Relaxed structures: Fd-3m NdMg2(110) on Im-3m W(110)

1 cell of NdMg2(110) on 8 of W(110), with [1-10] along [001]; the film is strained by +3.3% and +3.3% in the plane and −2.2% along its normal. The learned potential PET-MAD placed the film on the substrate, for up to three pairs of terminations. DFT then relaxed up to 6 Å on each side of the interface, with the rest of the substrate held and the rest of the film rigid, and the same atoms of each slab alone.

The interface (16 Mg, 8 Nd and 48 W atoms), relaxed in r2SCAN+rVV10:
72
Lattice="3.6475 5.1584 0 -7.295 5.1584 0 0 0 38.4" pbc="T T F"
W -1.823 1.292 7.688
W 0.913 1.292 7.688
W -5.47 3.871 7.688
W -2.735 3.872 7.688
W 0.001 3.871 7.688
W 2.737 3.871 7.688
W -3.647 6.451 7.688
W -0.911 6.451 7.688
W 0.001 0.001 9.839
W -3.646 2.58 9.839
W -0.911 2.58 9.839
W 1.825 2.581 9.839
W -4.558 5.16 9.839
W -1.823 5.16 9.839
W 0.913 5.16 9.839
W -2.734 7.739 9.839
W -1.824 1.29 12.067
W 0.912 1.29 12.067
W -5.471 3.869 12.067
W -2.736 3.869 12.067
W 0 3.869 12.067
W 2.736 3.869 12.067
W -3.647 6.448 12.067
W -0.912 6.448 12.067
W -0.912 2.579 14.311
W -7.294 5.158 14.302
W -4.562 5.16 14.311
W -1.825 5.16 14.302
W 0.911 5.159 14.311
W -5.471 7.736 14.302
W -2.734 7.736 14.311
W -0.002 7.738 14.302
W -5.472 3.869 16.541
W -2.739 3.87 16.535
W -0.001 3.869 16.532
W -6.38 6.445 16.548
W -3.648 6.448 16.541
W 1.823 6.448 16.532
W -0.917 6.451 16.548
W -4.558 9.026 16.535
W -3.649 2.613 18.732
W -0.899 2.57 18.744
W -1.857 5.147 18.732
W 0.897 5.168 18.743
W -5.441 7.748 18.732
W -3.648 10.283 18.733
W -4.569 5.163 18.774
W -2.729 7.731 18.775
Mg 0.705 1.435 20.896
Mg -0.709 6.304 20.895
Mg -3.65 6.444 21.326
Mg -1.828 9.025 21.326
Nd -1.983 3.334 21.535
Nd 1.979 4.401 21.535
Mg -6.225 6.311 23.523
Mg -1.08 6.54 23.526
Mg -0.004 3.848 24.752
Nd -3.674 4.506 24.77
Mg 1.818 6.429 24.751
Nd -3.632 8.346 24.768
Mg -6.388 6.424 26.33
Mg -0.916 6.428 26.333
Mg -3.654 6.425 27.791
Mg -1.829 9.005 27.79
Nd -1.932 3.272 27.936
Nd 1.914 4.421 27.928
Mg -6.323 6.378 29.424
Mg -0.977 6.466 29.418
Nd -3.549 4.41 30.577
Nd -3.763 8.434 30.586
Mg -0.01 3.841 30.698
Mg 1.821 6.418 30.698

The strained slab of Fd-3m NdMg2(110) alone (16 Mg and 8 Nd atoms), relaxed in r2SCAN+rVV10:
24
Lattice="3.6475 5.1584 0 -7.295 5.1584 0 0 0 24" pbc="T T F"
Mg 0.681 1.421 6.907
Mg -0.694 6.26 6.907
Mg -3.654 6.42 8.225
Mg -1.83 8.999 8.226
Nd -1.858 3.215 8.499
Nd 1.845 4.467 8.502
Mg -6.371 6.407 9.824
Mg -0.937 6.434 9.825
Nd -3.675 4.503 11.232
Nd -3.631 8.339 11.232
Mg -0.008 3.842 11.385
Mg 1.817 6.422 11.384
Mg -6.389 6.421 12.792
Mg -0.916 6.425 12.796
Mg -3.654 6.423 14.254
Mg -1.829 9.002 14.252
Nd -1.932 3.269 14.398
Nd 1.914 4.419 14.391
Mg -6.324 6.375 15.886
Mg -0.977 6.463 15.881
Nd -3.549 4.407 17.04
Nd -3.764 8.431 17.048
Mg -0.01 3.838 17.161
Mg 1.821 6.415 17.161

The interface (16 Mg, 8 Nd and 48 W atoms), relaxed in r2SCAN+rVV10:
72
Lattice="3.6475 5.1584 0 -7.295 5.1584 0 0 0 38.4" pbc="T T F"
W -1.823 1.292 7.43
W 0.913 1.292 7.43
W -5.47 3.871 7.43
W -2.735 3.872 7.43
W 0.001 3.871 7.43
W 2.737 3.871 7.43
W -3.647 6.451 7.43
W -0.911 6.451 7.43
W 0.001 0.001 9.581
W -3.646 2.58 9.581
W -0.911 2.58 9.581
W 1.825 2.581 9.581
W -4.558 5.16 9.581
W -1.823 5.16 9.581
W 0.913 5.16 9.581
W -2.734 7.739 9.581
W -1.824 1.29 11.809
W 0.912 1.29 11.809
W -5.471 3.869 11.809
W -2.736 3.869 11.809
W 0 3.869 11.809
W 2.736 3.869 11.809
W -3.647 6.448 11.809
W -0.912 6.448 11.809
W -3.651 2.582 14.046
W -0.911 2.578 14.048
W 1.822 2.581 14.046
W -7.293 5.157 14.047
W -4.56 5.16 14.048
W -1.82 5.156 14.046
W 0.914 5.158 14.048
W -2.737 7.738 14.048
W -1.829 1.294 16.272
W 0.912 1.29 16.283
W -5.475 3.872 16.292
W -2.735 3.868 16.273
W 0.006 3.865 16.292
W 2.736 3.869 16.283
W -3.641 6.444 16.27
W -0.911 6.449 16.273
W -1.788 5.134 18.442
W -0.024 0.018 18.465
W -3.68 2.603 18.451
W -0.873 2.593 18.515
W -4.595 5.146 18.514
W 0.913 5.119 18.515
W -5.446 7.72 18.465
W -2.734 7.777 18.514
Mg -6.367 6.437 20.838
Mg -4.541 9.016 20.838
Nd -2.474 1.752 20.985
Nd -2.958 5.963 20.977
Mg -5.278 3.735 21.221
Mg -0.157 3.982 21.227
Mg -2.72 3.855 23.62
Mg -0.895 6.431 23.621
Nd 2.685 5.831 23.711
Nd -4.478 7.029 23.715
Mg 0.05 3.825 24.825
Mg -1.843 9.034 24.826
Nd -2.757 5.809 26.52
Mg -6.368 6.431 26.455
Nd 0.955 7.057 26.518
Mg -4.545 9.01 26.456
Mg 0.022 3.844 27.967
Mg -1.816 9.012 27.964
Nd 2.732 5.792 29.445
Nd -4.534 7.066 29.447
Mg -2.723 3.845 29.525
Mg -0.903 6.425 29.524
Mg 0.158 3.737 30.929
Mg -1.962 9.115 30.927

The strained slab of Fd-3m NdMg2(110) alone (16 Mg and 8 Nd atoms), relaxed in r2SCAN+rVV10:
24
Lattice="3.6475 5.1584 0 -7.295 5.1584 0 0 0 24" pbc="T T F"
Mg -6.365 6.431 6.912
Mg -4.541 9.009 6.912
Nd -2.808 5.85 7.049
Nd 1.02 7.011 7.05
Mg -0.051 3.9 8.117
Mg -1.735 8.96 8.115
Nd 2.73 5.803 9.727
Nd -4.516 7.057 9.727
Mg -2.718 3.852 9.796
Mg -0.894 6.43 9.796
Mg 0.032 3.842 11.181
Mg -1.82 9.019 11.18
Mg -6.364 6.431 12.688
Mg -4.541 9.009 12.688
Nd -2.752 5.808 12.753
Nd 0.96 7.056 12.751
Mg 0.026 3.843 14.2
Mg -1.812 9.011 14.197
Nd 2.736 5.791 15.678
Nd -4.53 7.066 15.68
Mg -2.719 3.844 15.758
Mg -0.899 6.424 15.757
Mg 0.163 3.736 17.162
Mg -1.958 9.114 17.16

The interface (16 Mg, 8 Nd and 48 W atoms), relaxed in r2SCAN+rVV10:
72
Lattice="3.6475 5.1584 0 -7.295 5.1584 0 0 0 38.4" pbc="T T F"
W -1.823 1.292 7.055
W 0.913 1.292 7.055
W -5.47 3.871 7.055
W -2.735 3.872 7.055
W 0.001 3.871 7.055
W 2.737 3.871 7.055
W -3.647 6.451 7.055
W -0.911 6.451 7.055
W 0.001 0.001 9.206
W -3.646 2.58 9.206
W -0.911 2.58 9.206
W 1.825 2.581 9.206
W -4.558 5.16 9.206
W -1.823 5.16 9.206
W 0.913 5.16 9.206
W -2.734 7.739 9.206
W -1.824 1.29 11.434
W 0.912 1.29 11.434
W -5.471 3.869 11.434
W -2.736 3.869 11.434
W 0 3.869 11.434
W 2.736 3.869 11.434
W -3.647 6.448 11.434
W -0.912 6.448 11.434
W -3.648 2.579 13.669
W -0.91 2.578 13.673
W -7.291 5.156 13.674
W -4.558 5.157 13.677
W -1.824 5.158 13.669
W 0.917 5.154 13.674
W -5.468 7.734 13.674
W -2.739 7.739 13.673
W -5.473 3.872 15.908
W -2.733 3.866 15.911
W 0.011 3.861 15.895
W -6.38 6.445 15.929
W -3.652 6.447 15.908
W -0.913 6.448 15.882
W 1.834 6.439 15.895
W -4.545 9.016 15.927
W 0.936 5.14 18.029
W -0.892 2.564 18.118
W -4.566 5.162 18.143
W -1.829 5.168 18.082
W -2.712 7.719 18.094
W -0.011 7.738 18.082
W -5.426 7.75 18.161
W -3.646 10.268 18.16
Mg -2.373 3.614 20.276
Mg -3.581 6.436 20.576
Mg -1.794 8.964 20.575
Nd -0.064 5.849 20.743
Nd 0.329 1.696 20.779
Mg 2.699 3.888 22.091
Mg -3.258 4.223 22.681
Mg -2.028 1.441 23.748
Mg -0.222 3.996 23.744
Nd -2.066 7.251 23.831
Nd -5.737 5.978 23.914
Mg 2.498 4.022 25.347
Mg -2.972 4.026 25.35
Mg -3.869 6.582 26.846
Mg -2.038 9.174 26.848
Nd -0.198 2.061 26.892
Nd -0.314 6.009 26.999
Mg 2.561 3.977 28.329
Mg -2.977 4.022 28.502
Nd -1.988 7.187 29.732
Mg -0.134 3.958 29.846
Nd -5.743 5.977 29.794
Mg 1.672 6.519 29.846
Mg 2.725 3.853 31.259

The strained slab of Fd-3m NdMg2(110) alone (16 Mg and 8 Nd atoms), relaxed in r2SCAN+rVV10:
24
Lattice="3.6475 5.1584 0 -7.295 5.1584 0 0 0 25.6" pbc="T T F"
Mg -2.72 3.833 6.955
Mg -3.769 6.497 8.324
Mg -1.933 9.093 8.323
Nd -0.205 5.923 8.472
Nd -0.117 1.993 8.577
Mg 2.598 3.943 9.698
Mg -2.821 3.906 9.862
Nd -1.887 7.117 11.231
Nd -5.572 5.849 11.286
Mg -0.092 3.944 11.361
Mg 1.7 6.479 11.362
Mg -2.845 3.927 12.786
Mg 2.625 3.924 12.783
Nd -0.071 1.963 14.328
Mg -3.742 6.483 14.283
Mg -1.911 9.075 14.285
Nd -0.187 5.91 14.436
Mg 2.688 3.878 15.766
Mg -2.85 3.923 15.938
Nd -5.615 5.878 17.23
Nd -1.86 7.088 17.168
Mg -0.007 3.859 17.283
Mg 1.799 6.421 17.283
Mg -4.443 8.913 18.695
